Relaxed point defects in Sr2Bi2O5 (P21/m)

Each is one defect in a periodic cell, named by the atoms that it adds and removes. Nearby atoms may have rearranged, and its site needn't be the most stable one. Unless it was free, the lattice is the bulk crystal's, which may come from another functional.

One O vacancy (Bi12O29Sr12, charge +2), loosely relaxed in r2SCAN:
53
Lattice="-7.4328 -6.1858 -0.0103 1.9305 -6.1858 -7.4204 5.5023 -6.1858 7.4307" pbc="T T T"
Sr -4.98 -10.977 -6.456
O -2.292 -8.032 -5.63
Sr 0.304 -7.788 -4.958
O 2.406 -9.155 -4.376
O 2.339 -6.123 -4.33
Bi -3.725 -13.835 -3.884
Bi -3.224 -7.646 -3.804
Bi -1.801 -10.874 -3.527
O -1.49 -6.437 -3.26
O -0.542 -9.306 -3.067
O -0.455 -12.309 -2.983
Sr 1.637 -10.809 -2.506
Sr 1.777 -4.672 -2.355
O -3.134 -10.843 -1.842
O 4.311 -10.696 -1.798
Sr -0.446 -1.615 -1.161
Sr -0.481 -13.938 -1.078
Sr -0.557 -7.808 -1.063
O -5.891 -6.289 -0.634
O 1.45 -6.291 -0.615
O 1.506 -15.433 -0.542
O 1.559 -12.444 -0.498
O 1.484 -9.239 -0.496
O 1.623 -3.057 -0.489
Bi 2.938 -13.966 -0.319
Bi 2.886 -7.761 -0.273
Bi -4.442 -7.712 -0.255
Bi -2.929 -10.865 0.295
Bi 4.554 -10.839 0.308
Bi -2.911 -4.586 0.258
O 5.94 -12.364 0.465
O -1.546 -6.119 0.472
O -1.458 -3.158 0.545
O -1.495 -12.328 0.597
O -1.566 -9.351 0.571
O -1.438 -15.568 0.691
Sr 0.515 -10.847 1.131
Sr 0.497 -4.639 1.129
O 3.135 -7.668 1.855
O -4.33 -7.555 1.863
Sr -1.779 -13.853 2.501
Sr -1.657 -7.713 2.551
O 0.524 -9.207 3.038
O 0.434 -6.207 3.036
O 0.83 -12.471 3.108
Bi 1.783 -7.656 3.532
Bi 3.497 -10.571 3.822
Bi 3.675 -4.608 3.925
O -2.432 -12.333 4.348
O 5.252 -9.574 4.334
O -2.399 -9.334 4.384
Sr -0.282 -10.804 4.861
O 2.352 -10.445 5.572

One Sr vacancy (Bi12O30Sr11, charge -2), loosely relaxed in r2SCAN:
53
Lattice="-7.4328 -6.1858 -0.0103 1.9305 -6.1858 -7.4204 5.5023 -6.1858 7.4307" pbc="T T T"
Sr 0.328 -7.701 -4.892
O 2.431 -9.321 -4.401
O -5.039 -9.055 -4.057
O 2.372 -6.427 -4.06
Bi 3.78 -7.861 -3.836
Bi -3.631 -7.612 -3.833
Bi -1.869 -10.837 -3.544
O -0.52 -12.322 -3.036
O -0.523 -9.347 -3.042
O -0.524 -6.11 -3.049
Sr 1.644 -4.649 -2.553
Sr 1.611 -10.831 -2.54
O 4.266 -10.856 -1.871
O -3.142 -4.627 -1.905
O -3.129 -10.863 -1.82
Sr -0.373 -13.976 -1.093
Sr -0.499 -7.72 -1.129
Sr -0.4 -1.503 -1.069
O -5.681 -6.418 -0.852
O 1.732 -15.26 -0.836
O 1.55 -9.191 -0.569
O 1.59 -12.355 -0.524
O 1.464 -6.249 -0.486
O 1.513 -3.135 -0.437
Bi 3.056 -13.81 -0.263
Bi -4.422 -7.907 -0.281
Bi 2.936 -7.688 -0.252
Bi -3.059 -4.639 0.224
Bi -2.881 -10.877 0.294
Bi 4.535 -10.806 0.272
O -1.73 -15.319 0.432
O 5.8 -12.406 0.495
O -1.433 -12.314 0.54
O -1.505 -9.35 0.531
O -1.654 -6.161 0.501
O -1.605 -3.178 0.52
Sr 0.539 -10.802 1.088
Sr 0.38 -4.677 1.096
O 3.136 -13.972 1.873
O -4.294 -7.715 1.857
O 3.118 -7.678 1.878
Sr -1.679 -7.741 2.532
Sr -1.545 -13.946 2.553
O 0.555 -12.335 2.99
O 0.48 -9.213 2.99
O 0.421 -6.264 3.046
Bi 1.779 -7.731 3.546
Bi 3.68 -10.785 3.865
Bi 3.664 -4.679 3.881
O -2.446 -9.358 4.348
O -2.427 -12.338 4.369
O 4.993 -9.306 4.41
Sr -0.29 -10.828 4.902

One Sr vacancy (Bi12O30Sr11, charge -1, atomic moments summing to 0.9 μB), loosely relaxed in r2SCAN:
53
Lattice="-7.4328 -6.1858 -0.0103 1.9305 -6.1858 -7.4204 5.5023 -6.1858 7.4307" pbc="T T T"
O -2.328 -7.859 -5.425
Sr 0.279 -7.753 -4.824
O 2.346 -9.296 -4.43
O 2.308 -6.407 -4.15
O -5.085 -9.043 -4.023
Bi 3.707 -7.843 -3.851
Bi -3.667 -7.63 -3.745
Bi -1.82 -10.884 -3.517
O -0.53 -6.128 -3.062
O -0.441 -12.33 -2.962
O -0.515 -9.362 -3.011
Sr 1.601 -4.658 -2.568
Sr 1.652 -10.819 -2.544
O 4.262 -10.642 -1.943
O -3.163 -4.813 -1.946
O -3.114 -10.875 -1.818
Sr -0.205 -13.978 -1.057
Sr -0.548 -7.719 -1.114
O 2.005 -15.247 -0.864
O -5.729 -6.43 -0.824
O 1.589 -9.163 -0.581
O 1.377 -6.222 -0.485
O 1.897 -12.305 -0.43
O 1.399 -3.138 -0.439
Bi -4.497 -7.96 -0.262
Bi 2.892 -7.588 -0.263
Bi 3.295 -13.803 -0.069
Bi 4.397 -10.591 0.178
Bi -3.182 -4.735 0.179
O 5.266 -12.554 0.292
Bi -2.799 -10.907 0.29
O -1.533 -15.418 0.412
O -1.849 -3.123 0.446
O -1.319 -12.323 0.501
O -1.693 -6.157 0.536
O -1.462 -9.359 0.562
Sr 0.609 -10.773 1.107
Sr 0.273 -4.664 1.088
O -4.328 -7.762 1.871
O 3.143 -7.657 1.865
Sr -1.548 -13.952 2.527
Sr -1.645 -7.735 2.551
O 0.574 -12.347 2.988
O 0.548 -9.201 3.007
O 0.451 -6.247 3.034
Bi 1.822 -7.694 3.558
Bi -3.708 -10.774 3.847
Bi 3.66 -10.824 3.839
O -2.444 -12.316 4.358
O -2.331 -9.344 4.401
O 4.938 -9.312 4.396
Sr -0.244 -10.855 4.87
Sr 5.056 -7.711 6.296

One interstitial O atom (Bi12O31Sr12, charge -2), loosely relaxed in r2SCAN:
55
Lattice="-7.4328 -6.1858 -0.0103 1.9305 -6.1858 -7.4204 5.5023 -6.1858 7.4307" pbc="T T T"
Sr -4.989 -10.863 -6.364
Sr 0.332 -7.761 -4.927
O -5.023 -9.232 -4.451
O 2.452 -9.259 -4.397
O 2.474 -6.269 -4.42
Bi -3.671 -13.959 -3.865
Bi -3.659 -7.769 -3.947
Bi -1.841 -10.854 -3.578
O -0.498 -6.159 -3.172
O -0.486 -9.373 -3.117
O -0.561 -12.347 -3.003
Sr 1.618 -4.69 -2.572
Sr 1.649 -10.843 -2.533
O -3.133 -10.773 -1.897
O 4.306 -10.832 -1.881
O -3.132 -4.666 -1.836
Sr -0.461 -7.756 -1.188
Sr -0.45 -13.931 -1.098
Sr -0.448 -1.583 -1.122
O 1.481 -6.32 -0.777
O 1.513 -9.2 -0.578
O -5.861 -6.281 -0.565
O 1.586 -15.429 -0.545
O 1.566 -12.45 -0.52
O 1.577 -3.072 -0.526
Bi 2.99 -13.931 -0.326
Bi -4.456 -7.771 -0.256
Bi 2.926 -7.716 -0.051
Bi -2.901 -10.836 0.251
Bi 4.506 -10.824 0.265
Bi -2.873 -4.673 0.273
O -1.452 -15.574 0.468
O -1.495 -12.328 0.54
O 5.942 -12.343 0.531
O -1.474 -9.349 0.538
O -1.478 -6.175 0.511
O -1.472 -3.184 0.507
Sr 0.582 -10.763 1.119
Sr 0.658 -4.837 1.136
O 2.705 -6.386 1.712
O 3.174 -13.981 1.803
O 3.252 -8.959 1.867
O -4.273 -7.748 1.871
Sr -1.704 -14.007 2.495
Sr -1.583 -7.767 2.573
O 0.534 -12.444 3.022
O 0.499 -9.207 3.052
O 0.336 -6.317 3.178
Bi 1.953 -7.7 3.327
Bi 3.648 -10.81 3.838
Bi 3.715 -4.637 3.87
O -2.404 -12.347 4.349
O -2.354 -9.357 4.417
O 5.037 -9.386 4.414
Sr -0.245 -10.818 4.85

One interstitial O atom (Bi12O31Sr12, charge -1, atomic moments summing to 0.9 μB), loosely relaxed in r2SCAN:
55
Lattice="-7.4328 -6.1858 -0.0103 1.9305 -6.1858 -7.4204 5.5023 -6.1858 7.4307" pbc="T T T"
Sr -4.983 -10.86 -6.366
Sr 0.333 -7.768 -4.924
O -5.011 -9.229 -4.455
O 2.456 -9.266 -4.394
O 2.467 -6.272 -4.424
Bi -3.651 -7.765 -3.953
Bi -3.674 -13.955 -3.867
Bi -1.835 -10.85 -3.577
O -0.481 -6.16 -3.152
O -0.484 -9.369 -3.102
O -0.548 -12.343 -3.01
Sr 1.638 -4.669 -2.591
Sr 1.635 -10.829 -2.521
O -3.131 -10.776 -1.895
O 4.296 -10.822 -1.871
O -3.121 -4.667 -1.854
Sr -0.482 -7.76 -1.185
Sr -0.442 -13.932 -1.105
Sr -0.447 -1.587 -1.118
O 1.511 -6.322 -0.786
O 1.592 -15.432 -0.554
O 1.514 -9.196 -0.558
O -5.868 -6.282 -0.572
O 1.57 -12.446 -0.522
O 1.579 -3.077 -0.529
Bi 2.988 -13.933 -0.33
Bi -4.463 -7.767 -0.258
Bi 2.896 -7.717 -0.031
Bi -2.907 -10.822 0.248
Bi 4.519 -10.831 0.263
Bi -2.862 -4.68 0.262
O -1.463 -15.563 0.47
O -1.529 -12.344 0.525
O 5.938 -12.344 0.53
O -1.466 -9.353 0.546
O -1.447 -6.165 0.524
O -1.474 -3.184 0.507
Sr 0.555 -10.804 1.112
Sr 0.651 -4.796 1.135
O 2.698 -6.398 1.718
O 3.178 -13.973 1.795
O 3.248 -8.972 1.881
O -4.273 -7.751 1.873
Sr -1.656 -13.988 2.506
Sr -1.614 -7.768 2.569
O 0.528 -12.446 3.018
O 0.5 -9.208 3.037
O 0.346 -6.322 3.202
Bi 1.927 -7.706 3.299
Bi 3.675 -10.823 3.851
Bi 3.705 -4.629 3.876
O -2.434 -12.356 4.346
O -2.349 -9.364 4.41
O 5.039 -9.377 4.407
Sr -0.254 -10.834 4.857

One interstitial Sr atom (Bi12O30Sr13, charge +2), loosely relaxed in r2SCAN:
55
Lattice="-7.4328 -6.1858 -0.0103 1.9305 -6.1858 -7.4204 5.5023 -6.1858 7.4307" pbc="T T T"
O -2.43 -7.836 -5.543
Sr 0.288 -7.714 -4.965
O -5.228 -9.274 -4.414
O 2.357 -9.249 -4.397
O 2.461 -6.267 -4.43
Bi -3.808 -7.877 -3.905
Bi 3.713 -7.787 -3.909
Bi -1.838 -10.717 -3.455
O -0.392 -5.882 -3.308
O -0.482 -9.239 -2.983
O -0.569 -12.24 -2.903
Sr 1.691 -4.749 -2.562
Sr 1.668 -10.843 -2.515
O 4.258 -10.861 -1.92
O -3.13 -10.647 -1.764
O -2.961 -5.315 -1.816
Sr -0.972 -7.353 -1.526
Sr -0.464 -13.966 -1.054
O 1.472 -6.476 -0.654
O 1.595 -12.539 -0.562
O -5.959 -6.294 -0.563
O 1.418 -3.079 -0.649
O 1.528 -15.516 -0.505
O 2.096 -9.349 -0.256
Bi -4.594 -7.8 -0.334
Bi 3.253 -7.613 -0.326
Bi 2.96 -14.062 -0.235
Bi 4.359 -10.91 0.213
Bi -2.773 -10.701 0.349
Bi -2.896 -4.791 0.266
O -1.481 -12.297 0.54
O 5.87 -12.349 0.472
O 5.615 -9.27 0.469
O -1.562 -3.234 0.456
O -1.251 -9.314 0.622
O -1.397 -6.198 0.675
Sr 0.362 -17.065 1.072
Sr 0.66 -11.111 1.136
Sr 0.583 -7.906 1.146
Sr 0.525 -4.548 1.111
O -4.342 -7.858 1.808
O 3.086 -7.273 1.81
Sr -1.749 -13.912 2.517
Sr -1.99 -7.583 2.738
O 0.442 -12.507 3.071
O 0.451 -6.441 3.105
O 1.163 -9.353 3.188
Bi 3.409 -10.899 3.72
Bi 2.158 -7.595 3.78
Bi -3.725 -10.763 3.87
O 4.227 -9.063 4.207
O -2.433 -12.284 4.35
O -2.335 -9.322 4.407
Sr -0.288 -10.89 4.902
Sr 4.928 -7.731 6.273

One interstitial Bi atom (Bi13O30Sr12, charge +5), loosely relaxed in r2SCAN:
55
Lattice="-7.4328 -6.1858 -0.0103 1.9305 -6.1858 -7.4204 5.5023 -6.1858 7.4307" pbc="T T T"
Sr -4.953 -10.959 -6.284
Sr 0.26 -7.682 -4.91
O -5.229 -9.327 -4.382
O 2.297 -9.293 -4.412
O 2.45 -6.311 -4.365
Bi 3.683 -7.863 -3.909
Bi -3.852 -7.88 -3.846
Bi -1.837 -10.741 -3.44
O -0.366 -5.857 -3.137
O -0.507 -12.245 -2.983
O -0.51 -9.247 -2.965
Sr 1.58 -10.765 -2.515
Sr 1.755 -4.794 -2.502
O 4.186 -10.762 -1.995
O -3.17 -5.071 -1.906
O -3.047 -10.67 -1.655
Sr -0.947 -7.403 -1.395
Sr -0.371 -13.977 -1.189
Sr -0.55 -1.561 -1.04
O 1.615 -12.508 -0.695
O -5.954 -6.326 -0.593
O 1.397 -3.134 -0.64
O 1.518 -15.48 -0.462
Bi -4.608 -7.857 -0.325
Bi 3.674 -7.624 -0.285
O 1.27 -6.658 -0.349
Bi 2.954 -14.022 -0.208
O 2.216 -9.272 -0.072
Bi 4.335 -10.955 0.124
Bi -3.074 -4.702 0.222
O 5.27 -9.02 0.305
Bi -2.519 -10.528 0.377
O -1.55 -12.341 0.515
O 5.972 -12.181 0.486
O -1.725 -3.145 0.483
O -1.662 -6.151 0.61
O -0.774 -9.197 0.666
Sr 0.321 -4.574 1.061
Sr 0.799 -11.314 1.214
Bi 1.027 -8.026 1.227
O -4.379 -7.928 1.806
O 3.095 -7.317 1.795
O 2.912 -13.668 1.895
Sr -1.676 -13.966 2.558
Sr -1.972 -7.589 2.612
O 0.452 -6.67 2.697
O 1.367 -9.351 2.864
O 0.292 -12.558 3.2
Bi 3.449 -10.99 3.732
Bi 3.602 -4.487 3.783
Bi 2.513 -7.641 3.939
O 4.162 -9.049 4.206
O -2.26 -9.46 4.343
O 4.443 -6.351 4.254
Sr -0.221 -10.866 4.961

One interstitial Bi atom (Bi13O30Sr12, charge +3), loosely relaxed in r2SCAN:
55
Lattice="-7.4328 -6.1858 -0.0103 1.9305 -6.1858 -7.4204 5.5023 -6.1858 7.4307" pbc="T T T"
Sr 0.255 -7.685 -4.913
O -5.267 -9.26 -4.417
O 2.368 -9.189 -4.384
O 2.38 -6.218 -4.448
Bi -3.743 -13.874 -3.952
Bi -3.893 -7.831 -3.855
Bi -1.788 -10.746 -3.526
O -0.493 -12.302 -3.079
O -0.403 -5.95 -3.059
O -0.422 -9.305 -2.995
Sr 1.678 -10.85 -2.567
Sr 1.715 -4.725 -2.527
O -3.114 -10.719 -1.853
O 4.187 -10.691 -1.908
O -3.156 -4.975 -1.818
Sr -0.605 -7.596 -1.286
Sr -0.477 -13.947 -1.172
O 1.477 -3.001 -0.69
O 1.552 -12.487 -0.581
O -6.004 -6.213 -0.636
O 1.444 -15.441 -0.494
Bi -4.581 -7.675 -0.384
Bi 3.449 -7.711 -0.374
O 1.684 -6.398 -0.421
Bi 2.892 -14.017 -0.162
O 1.994 -9.254 -0.237
Bi 4.295 -10.92 0.213
Bi -2.85 -10.684 0.261
Bi -2.861 -4.709 0.289
O 5.447 -9.182 0.413
O -1.627 -12.347 0.463
O 5.854 -12.282 0.484
O -1.539 -3.141 0.496
O -1.291 -9.334 0.579
O -1.367 -6.122 0.65
Sr 0.356 -17.026 1.064
Sr 0.545 -11.071 1.111
Sr 0.568 -4.449 1.085
Bi 0.972 -7.783 1.436
O -4.391 -7.786 1.754
O 3.113 -7.569 1.807
O 3.004 -13.917 1.964
Sr -1.744 -13.924 2.482
Sr -2.035 -7.719 2.525
O 0.315 -12.473 3.098
O 1.216 -9.276 3.121
O 1.002 -6.251 3.062
Bi 3.462 -10.991 3.803
Bi 3.51 -4.473 3.807
Bi 2.482 -7.675 4.085
O 4.288 -9.103 4.219
O 4.405 -6.316 4.226
O -2.321 -9.438 4.332
Sr -0.197 -10.751 4.898
Sr 4.974 -7.701 6.349

One interstitial Bi atom (Bi13O30Sr12, charge +4, atomic moments summing to 0.9 μB), relaxed in r2SCAN:
55
Lattice="-7.4328 -6.1858 -0.0103 1.9305 -6.1858 -7.4204 5.5023 -6.1858 7.4307" pbc="T T T"
Sr -5.012 -10.937 -6.304
Sr 0.276 -7.688 -4.919
O -5.253 -9.311 -4.402
O 2.346 -9.261 -4.412
O 2.453 -6.288 -4.382
Bi -3.869 -7.878 -3.852
Bi 3.715 -7.815 -3.916
Bi -1.82 -10.739 -3.47
O -0.38 -5.889 -3.146
O -0.524 -12.271 -2.994
O -0.459 -9.274 -2.986
Sr 1.626 -10.834 -2.562
Sr 1.74 -4.782 -2.506
O 4.186 -10.788 -1.968
O -3.141 -5.105 -1.87
O -3.08 -10.669 -1.738
Sr -0.855 -7.462 -1.391
Sr -0.42 -13.972 -1.16
O 1.428 -3.085 -0.656
O 1.588 -12.519 -0.647
O -5.967 -6.296 -0.601
O 1.49 -15.487 -0.468
O 1.47 -6.551 -0.423
Bi -4.589 -7.799 -0.345
Bi 3.575 -7.652 -0.309
Bi 2.929 -14.039 -0.193
O 2.176 -9.294 -0.113
Bi 4.303 -10.954 0.157
Bi -2.972 -4.731 0.247
Bi -2.666 -10.605 0.341
O 5.279 -9.071 0.337
O -1.575 -12.355 0.506
O 5.936 -12.219 0.489
O -1.646 -3.161 0.481
O -1.007 -9.298 0.625
O -1.508 -6.153 0.626
Sr 0.435 -4.537 1.071
Sr 0.685 -11.225 1.173
Bi 0.96 -7.946 1.258
O -4.348 -7.86 1.793
O 3.074 -7.377 1.809
O 2.959 -13.795 1.92
Sr -1.722 -13.957 2.536
Sr -1.942 -7.622 2.618
O 0.59 -6.516 2.894
O 1.296 -9.331 2.993
O 0.304 -12.539 3.159
Bi 3.438 -10.99 3.739
Bi 3.596 -4.497 3.803
Bi 2.445 -7.652 3.951
O 4.173 -9.071 4.207
O 4.479 -6.329 4.253
O -2.275 -9.444 4.356
Sr -0.215 -10.848 4.94
Sr 4.951 -7.733 6.358

O in place of one Sr atom (Bi12O31Sr11, charge +2), loosely relaxed in r2SCAN:
54
Lattice="-7.4328 -6.1858 -0.0103 1.9305 -6.1858 -7.4204 5.5023 -6.1858 7.4307" pbc="T T T"
O -2.328 -8.026 -5.674
Sr 0.222 -7.743 -4.952
O 2.454 -8.971 -4.38
O 2.364 -5.982 -4.367
O -5.012 -9.805 -4.231
Bi -3.58 -13.808 -3.821
Bi -3.277 -7.774 -3.814
O -5.3 -10.969 -3.517
Bi -1.707 -10.897 -3.539
O -1.581 -6.513 -3.247
O -0.288 -12.304 -3.115
O -0.469 -9.307 -3.078
Sr 1.698 -10.767 -2.56
O 4.3 -10.76 -1.887
O -2.786 -11.245 -1.78
Sr -0.54 -13.804 -1.131
Sr -0.529 -7.743 -1.107
Sr -0.484 -1.627 -1.136
O 1.428 -15.344 -0.649
O -5.871 -6.203 -0.617
O 1.577 -12.397 -0.537
O 1.639 -9.281 -0.523
Bi 2.91 -13.95 -0.361
O 1.347 -6.365 -0.371
O 1.49 -2.911 -0.282
Bi -4.504 -7.703 -0.236
Bi 2.887 -7.657 -0.246
Bi 4.473 -10.807 0.235
Bi -2.828 -10.88 0.279
Bi -2.986 -4.613 0.282
O -1.558 -15.496 0.523
O 5.875 -12.318 0.488
O -1.596 -6.113 0.47
O -1.466 -9.346 0.553
O -1.575 -3.14 0.572
O -1.412 -12.312 0.75
Sr 0.431 -17 0.843
Sr 0.47 -4.611 1.035
Sr 0.589 -10.837 1.13
O 3.24 -7.69 1.869
O -4.275 -7.461 1.908
Sr -1.56 -7.696 2.499
Sr -1.656 -13.979 2.588
O 0.523 -6.178 2.989
O 0.704 -9.227 3.08
O 0.816 -12.543 3.157
Bi 1.901 -7.593 3.517
Bi 3.295 -10.662 3.841
Bi 3.712 -4.643 3.871
O -2.481 -9.26 4.316
O 4.735 -9.314 4.332
O -2.365 -12.292 4.367
Sr -0.299 -10.815 4.839
O 2.177 -10.561 5.612

O in place of one Sr atom (Bi12O31Sr11, charge -2), loosely relaxed in r2SCAN:
54
Lattice="-7.4328 -6.1858 -0.0103 1.9305 -6.1858 -7.4204 5.5023 -6.1858 7.4307" pbc="T T T"
O -2.169 -8.072 -5.653
Sr 0.335 -7.785 -4.879
O 2.422 -6.374 -4.685
O 2.59 -9.306 -4.336
Bi -3.502 -7.966 -3.992
Bi -3.647 -13.86 -3.945
Bi -1.675 -10.943 -3.456
O -1.206 -6.628 -3.171
O -0.312 -9.457 -3.035
O -0.339 -12.409 -2.937
Sr 1.76 -10.88 -2.556
O 4.354 -11.033 -1.89
O -3.181 -4.657 -1.751
O -2.834 -10.975 -1.718
Sr -0.524 -7.794 -1.119
Sr -0.418 -13.935 -0.972
Sr -0.36 -1.585 -1.039
O 1.557 -15.447 -0.603
O 1.673 -12.478 -0.468
O 1.715 -9.342 -0.518
O 1.356 -6.405 -0.494
O -5.784 -6.187 -0.517
Bi 3.034 -14.037 -0.321
Bi 2.924 -7.665 -0.347
Bi -4.4 -7.711 -0.228
O 1.585 -2.926 -0.215
Bi 4.401 -10.925 0.235
Bi -2.816 -10.882 0.362
Bi -2.915 -4.656 0.353
O 5.869 -12.355 0.516
O 5.731 -9.37 0.457
O -1.553 -6.187 0.535
O -1.418 -9.384 0.617
O -1.468 -3.197 0.565
O -1.38 -12.333 0.749
Sr 0.531 -4.685 1.025
Sr 0.416 -16.99 1.085
Sr 0.64 -10.848 1.146
O 3.134 -7.561 1.77
O -4.111 -7.625 1.9
O 0.412 -14.909 2.398
Sr -1.848 -14.068 2.562
Sr -1.557 -7.749 2.574
O 0.423 -6.223 2.968
O 0.61 -9.231 3.061
O 1.43 -12.142 3.208
Bi 1.863 -7.634 3.497
Bi 3.41 -10.992 3.874
Bi -3.604 -10.872 3.908
O -2.116 -12.249 4.342
O 3.908 -8.612 4.418
O 5.142 -9.519 4.516
O -2.396 -9.311 4.456
Sr -0.153 -10.825 4.921

O in place of one Sr atom (Bi12O31Sr11, charge +1, atomic moments summing to 0.9 μB), loosely relaxed in r2SCAN:
54
Lattice="-7.4328 -6.1858 -0.0103 1.9305 -6.1858 -7.4204 5.5023 -6.1858 7.4307" pbc="T T T"
O -2.377 -8.012 -5.638
Sr 0.23 -7.777 -4.952
O 2.495 -9.022 -4.395
O 2.309 -6.066 -4.236
O -4.967 -10 -4.051
Bi -3.484 -13.928 -3.79
Bi -3.233 -7.647 -3.764
Bi -1.726 -10.893 -3.558
O 2.128 -4.92 -3.386
O -1.46 -6.446 -3.288
O -0.272 -12.282 -3.195
O -0.496 -9.301 -3.075
Sr 1.688 -10.779 -2.56
O 4.292 -10.818 -1.861
O -2.67 -11.496 -1.781
Sr -0.609 -13.764 -1.137
Sr -0.479 -7.708 -1.131
Sr -0.412 -1.612 -1.122
O 1.414 -15.327 -0.666
O -5.844 -6.173 -0.647
O 1.485 -12.386 -0.525
O 1.536 -9.268 -0.525
O 1.452 -6.348 -0.416
Bi 2.866 -13.901 -0.339
Bi -4.452 -7.657 -0.252
O 1.563 -2.896 -0.294
Bi 2.905 -7.746 -0.231
Bi -2.935 -10.881 0.213
Bi -2.97 -4.567 0.231
Bi 4.551 -10.808 0.263
O -1.6 -9.309 0.43
O -1.59 -6.082 0.407
O -1.466 -15.508 0.583
O 5.956 -12.312 0.552
O -1.54 -3.117 0.552
O -1.516 -12.269 0.817
Sr 0.512 -17.009 0.878
Sr 0.491 -4.619 0.985
Sr 0.486 -10.802 1.123
O 3.176 -7.798 1.913
O -4.319 -7.357 1.894
Sr -1.61 -7.676 2.434
Sr -1.673 -13.917 2.612
O 0.435 -9.156 3.01
O 0.534 -6.144 2.953
O 0.794 -12.499 3.133
Bi 1.778 -7.662 3.529
Bi 3.465 -10.578 3.821
Bi 3.647 -4.704 3.859
O -2.713 -9.178 4.26
O -2.349 -12.255 4.404
O 4.99 -9.369 4.394
Sr -0.284 -10.78 4.821
O 2.247 -10.53 5.544

O in place of one Sr atom (Bi12O31Sr11, charge -1, atomic moments summing to 0.9 μB), loosely relaxed in r2SCAN:
54
Lattice="-7.4328 -6.1858 -0.0103 1.9305 -6.1858 -7.4204 5.5023 -6.1858 7.4307" pbc="T T T"
O -2.202 -8.089 -5.631
Sr 0.33 -7.784 -4.869
O 2.423 -6.371 -4.668
O 2.579 -9.304 -4.359
Bi -3.648 -13.868 -3.951
Bi -3.498 -8.038 -3.957
Bi -1.646 -10.956 -3.502
O -1.24 -6.618 -3.195
O -0.276 -12.404 -3.018
O -0.33 -9.445 -3.029
Sr 1.77 -10.874 -2.573
O 4.349 -11.036 -1.883
O -2.793 -11.13 -1.76
O -3.246 -4.742 -1.791
Sr -0.47 -7.752 -1.135
Sr -0.432 -13.907 -1.05
Sr -0.291 -1.44 -0.907
O 1.532 -15.421 -0.6
O 1.702 -9.307 -0.568
O 1.652 -12.46 -0.464
O -5.752 -6.142 -0.484
O 1.416 -6.377 -0.428
Bi 3.01 -14.015 -0.303
Bi 2.957 -7.681 -0.314
O 1.602 -2.903 -0.274
Bi -4.375 -7.684 -0.224
Bi 4.418 -10.869 0.24
Bi -2.822 -10.848 0.295
Bi -2.911 -4.635 0.321
O -1.661 -15.515 0.418
O -1.422 -9.348 0.54
O -1.534 -6.153 0.523
O -1.473 -3.158 0.524
O 5.863 -12.301 0.592
O -1.376 -12.285 0.728
Sr 0.534 -4.641 1.014
Sr 0.429 -16.959 1.126
Sr 0.625 -10.808 1.094
O 3.187 -7.786 1.838
O -4.101 -7.652 1.898
Sr -1.767 -13.964 2.45
O 0.376 -14.957 2.501
Sr -1.563 -7.754 2.531
O 0.482 -6.251 2.936
O 0.611 -9.272 3.079
O 1.411 -12.193 3.195
Bi 1.857 -7.673 3.506
Bi 3.24 -11.094 3.797
Bi -3.642 -10.882 3.898
O -2.212 -12.329 4.353
O -2.385 -9.349 4.42
O 5.161 -9.278 4.503
O 3.883 -8.854 4.839
Sr -0.224 -10.82 4.934

O in place of one Bi atom (Bi11O31Sr12, charge +1), loosely relaxed in r2SCAN:
54
Lattice="-7.4328 -6.1858 -0.0103 1.9305 -6.1858 -7.4204 5.5023 -6.1858 7.4307" pbc="T T T"
O -2.345 -7.808 -5.529
Sr 0.268 -7.725 -4.836
O -5.073 -9.225 -4.412
O 2.412 -9.206 -4.422
O 2.386 -6.248 -4.384
Bi -3.697 -13.899 -3.897
Bi -3.72 -7.766 -3.889
Bi -1.775 -10.831 -3.612
O -0.459 -6.141 -3.053
O -0.478 -12.323 -3.024
O -0.455 -9.348 -3.037
Sr 1.653 -10.868 -2.544
Sr 1.654 -4.615 -2.55
O 4.273 -10.867 -1.859
O -3.112 -10.808 -1.934
O -3.158 -4.821 -1.886
Sr -0.462 -7.773 -1.155
Sr -0.482 -13.925 -1.088
O 1.55 -9.226 -0.552
O 1.521 -6.253 -0.557
O 1.454 -15.44 -0.51
O 1.651 -12.493 -0.523
O -5.987 -6.225 -0.535
O 1.644 -2.957 -0.546
Bi 2.95 -7.732 -0.273
Bi -4.455 -7.554 -0.254
Bi 2.966 -14.086 -0.225
Bi -2.927 -10.768 0.189
Bi 4.434 -10.896 0.266
O -2.286 -4.64 0.348
O -1.618 -15.564 0.515
O 5.826 -12.416 0.533
O -1.538 -12.27 0.506
O -1.547 -9.249 0.5
O -1.505 -3.492 0.47
O -1.538 -5.767 0.641
Sr 0.428 -17.018 1.105
Sr 0.503 -10.856 1.086
Sr 0.778 -4.613 1.151
O 3.134 -7.69 1.848
O -4.271 -7.684 1.874
Sr -1.663 -13.913 2.505
Sr -1.668 -7.763 2.603
O 0.485 -12.45 3.003
O 0.489 -9.236 3.018
O 0.464 -6.262 2.968
Bi 1.802 -7.735 3.515
Bi 3.694 -4.654 3.909
Bi 3.655 -10.858 3.967
O -2.409 -12.325 4.392
O -2.424 -9.338 4.386
O 4.97 -9.326 4.4
Sr -0.246 -10.841 4.906
Sr 5.04 -7.712 6.285
